Relaxed structures: P6/mmm NbB2(10-11) on Fm-3m SnF3(110)

4 cells of NbB2(10-11) on 1 of SnF3(110), with [1-210] along [1-10]; the film is strained by +1.7% and −0.9% in the plane and +0.2% along its normal. The learned potential PET-MAD placed the film on the substrate, for up to three pairs of terminations. DFT then relaxed up to 6 Å on each side of the interface, with the rest of the substrate held and the rest of the film rigid, and the same atoms of each slab alone.

The interface (48 B, 36 F, 24 Nb and 12 Sn atoms), relaxed in r2SCAN+rVV10:
120
Lattice="6.1395 0 0 0 8.6826 0 0 0 43.2" pbc="T T F"
F 1.594 0.111 6.842
F 4.541 0.104 6.825
Sn 3.069 4.087 7.741
F 3.069 6.513 7.867
Sn 3.074 8.507 8.006
F 3.085 1.728 8.634
F 4.718 4.35 8.927
F 1.82 4.379 9.34
F 1.608 8.11 9.494
F 4.55 8.113 9.485
F 0.009 1.576 10.2
Sn 0.026 4.064 10.691
Sn 0.003 8.391 10.726
F 6.138 6.446 10.953
F 1.402 0 12.11
F 4.737 0 12.11
F 1.667 4.341 12.375
F 4.472 4.341 12.375
Sn 3.07 0 13.777
F 3.07 2.358 13.777
Sn 3.07 4.341 13.777
F 3.07 6.324 13.777
F 1.667 4.341 15.18
F 4.472 4.341 15.18
F 1.402 0 15.445
F 4.737 0 15.445
Sn 0 0 16.847
F 0 1.983 16.847
Sn 0 4.341 16.847
F 0 6.699 16.847
F 1.402 0 18.249
F 4.737 0 18.249
F 1.667 4.341 18.515
F 4.472 4.341 18.515
F 3.084 2.022 19.254
Sn 3.065 3.963 19.841
Sn 3.115 8.664 19.957
F 3.069 5.802 20.478
F 1.661 3.431 21.093
F 4.403 3.436 21.16
F 4.789 0.781 21.403
F 1.66 0.792 21.689
Sn 6.123 4.811 21.912
F 0.056 7.383 22.389
Sn 0.035 0.657 22.849
F 0.001 2.858 22.897
F 1.447 5.058 23.602
F 4.643 5.064 23.601
B 3.034 3.114 25.381
B 6.104 3.114 25.358
B 1.497 7.509 25.383
B 4.571 7.51 25.381
Nb 1.498 4.993 25.621
Nb 4.572 4.992 25.619
Nb 3.034 0.655 25.75
Nb 6.103 0.661 25.718
B 4.568 2.534 25.747
B 3.034 6.898 25.711
B 1.5 2.534 25.752
B 6.104 6.89 25.778
B 3.034 5.717 27.338
B 6.103 5.719 27.34
B 1.497 1.396 27.38
B 4.57 1.396 27.38
Nb 3.034 3.28 27.759
Nb 6.103 3.28 27.771
Nb 1.493 7.614 27.759
Nb 4.574 7.614 27.759
B 1.5 5.153 28.048
B 4.566 5.153 28.047
B 3.033 0.816 28.07
B 6.103 0.815 28.078
B 1.5 3.984 29.467
B 4.567 3.984 29.467
B 3.033 8.324 29.47
B 6.103 8.318 29.47
Nb 1.502 1.521 29.826
Nb 4.565 1.521 29.826
Nb 3.033 5.859 29.818
Nb 6.103 5.857 29.825
B 3.033 3.404 30.162
B 6.103 3.404 30.162
B 1.498 7.746 30.162
B 4.568 7.746 30.162
B 3.033 2.261 31.556
B 6.103 2.261 31.556
B 1.498 6.602 31.556
B 4.568 6.602 31.556
Nb 1.499 4.168 31.904
Nb 4.569 4.168 31.904
Nb 3.034 8.509 31.904
Nb 6.104 8.509 31.904
B 1.498 1.715 32.253
B 4.568 1.715 32.253
B 3.033 6.056 32.253
B 6.103 6.056 32.253
B 1.498 0.573 33.652
B 4.568 0.573 33.652
B 3.033 4.914 33.652
B 6.103 4.914 33.652
Nb 3.034 2.471 33.982
Nb 6.104 2.471 33.982
Nb 1.5 6.812 33.982
Nb 4.569 6.812 33.982
B 1.499 4.335 34.346
B 4.569 4.335 34.346
B 3.034 8.677 34.346
B 6.104 8.677 34.346
Nb 1.5 0.774 35.985
Nb 4.57 0.774 35.985
B 1.5 3.225 35.951
B 4.57 3.225 35.951
Nb 3.035 5.115 35.985
Nb 6.105 5.115 35.985
B 3.035 7.566 35.951
B 6.104 7.566 35.951
B 3.034 2.587 36.367
B 6.104 2.587 36.367
B 1.499 6.928 36.367
B 4.569 6.928 36.367

The slab of Fm-3m SnF3(110) alone (36 F and 12 Sn atoms), relaxed in r2SCAN+rVV10:
48
Lattice="6.1395 0 0 0 8.6826 0 0 0 30.24" pbc="T T F"
F 1.594 0.111 6.774
F 4.541 0.104 6.757
Sn 3.069 4.087 7.673
F 3.069 6.513 7.799
Sn 3.074 8.507 7.938
F 3.085 1.728 8.566
F 4.718 4.35 8.858
F 1.82 4.379 9.272
F 1.608 8.11 9.425
F 4.55 8.113 9.417
F 0.009 1.576 10.132
Sn 0.026 4.064 10.622
Sn 0.003 8.391 10.657
F 6.138 6.446 10.885
F 1.402 0 12.042
F 4.737 0 12.042
F 1.667 4.341 12.307
F 4.472 4.341 12.307
Sn 3.07 0 13.709
F 3.07 2.358 13.709
Sn 3.07 4.341 13.709
F 3.07 6.324 13.709
F 1.667 4.341 15.111
F 4.472 4.341 15.111
F 1.402 0 15.377
F 4.737 0 15.377
Sn 0 0 16.779
F 0 1.983 16.779
Sn 0 4.341 16.779
F 0 6.699 16.779
F 1.402 0 18.181
F 4.737 0 18.181
F 1.667 4.341 18.446
F 4.472 4.341 18.446
F 3.07 2.053 19.438
Sn 3.069 3.999 19.803
Sn 3.073 8.479 19.826
F 3.068 5.798 20.47
F 1.48 3.586 21.014
F 4.656 3.585 21.015
F 1.475 0.485 21.294
F 4.694 0.484 21.266
F 6.137 5.99 21.29
Sn 6.139 4.348 22.321
Sn 0.002 0.22 22.691
F 0.001 2.373 22.843
F 1.452 4.768 23.474
F 4.689 4.767 23.478

The strained slab of P6/mmm NbB2(10-11) alone (48 B and 24 Nb atoms), relaxed in r2SCAN+rVV10:
72
Lattice="6.1395 0 0 0 8.6826 0 0 0 25.6" pbc="T T F"
B 3.027 3.204 7.297
B 6.096 3.204 7.297
B 1.492 7.545 7.297
B 4.561 7.545 7.297
Nb 3.027 0.71 7.696
Nb 6.096 0.71 7.696
B 1.492 2.58 7.667
B 4.561 2.58 7.667
Nb 1.492 5.051 7.696
Nb 4.561 5.051 7.696
B 3.026 6.921 7.667
B 6.096 6.921 7.667
B 1.492 1.456 9.323
B 4.561 1.456 9.323
B 3.027 5.798 9.323
B 6.096 5.798 9.323
Nb 3.027 3.316 9.693
Nb 6.096 3.316 9.693
Nb 1.492 7.658 9.693
Nb 4.561 7.658 9.693
B 3.027 0.86 10.008
B 6.096 0.86 10.008
B 1.492 5.201 10.008
B 4.561 5.201 10.008
B 1.492 4.036 11.407
B 4.561 4.036 11.407
B 3.027 8.378 11.407
B 6.096 8.378 11.407
Nb 1.492 1.577 11.765
Nb 4.561 1.577 11.765
Nb 3.027 5.918 11.765
Nb 6.096 5.918 11.765
B 3.027 3.465 12.102
B 6.096 3.465 12.102
B 1.492 7.806 12.102
B 4.561 7.806 12.102
B 3.027 2.321 13.497
B 6.096 2.321 13.497
B 1.492 6.662 13.497
B 4.561 6.662 13.497
Nb 1.492 4.228 13.845
Nb 4.562 4.228 13.845
Nb 3.027 8.57 13.845
Nb 6.097 8.57 13.845
B 1.492 1.775 14.193
B 4.561 1.775 14.193
B 3.027 6.117 14.193
B 6.096 6.117 14.193
B 1.492 0.633 15.592
B 4.561 0.633 15.592
B 3.027 4.974 15.592
B 6.096 4.974 15.592
Nb 3.028 2.531 15.922
Nb 6.098 2.531 15.922
Nb 1.493 6.872 15.922
Nb 4.563 6.872 15.922
B 3.027 0.054 16.286
B 6.097 0.054 16.286
B 1.492 4.396 16.286
B 4.562 4.396 16.286
Nb 1.494 0.834 17.925
Nb 4.564 0.834 17.925
B 1.493 3.285 17.891
B 4.563 3.285 17.891
Nb 3.029 5.175 17.925
Nb 6.098 5.175 17.925
B 3.028 7.626 17.891
B 6.098 7.626 17.891
B 3.027 2.647 18.308
B 6.097 2.647 18.308
B 1.493 6.989 18.308
B 4.562 6.989 18.308
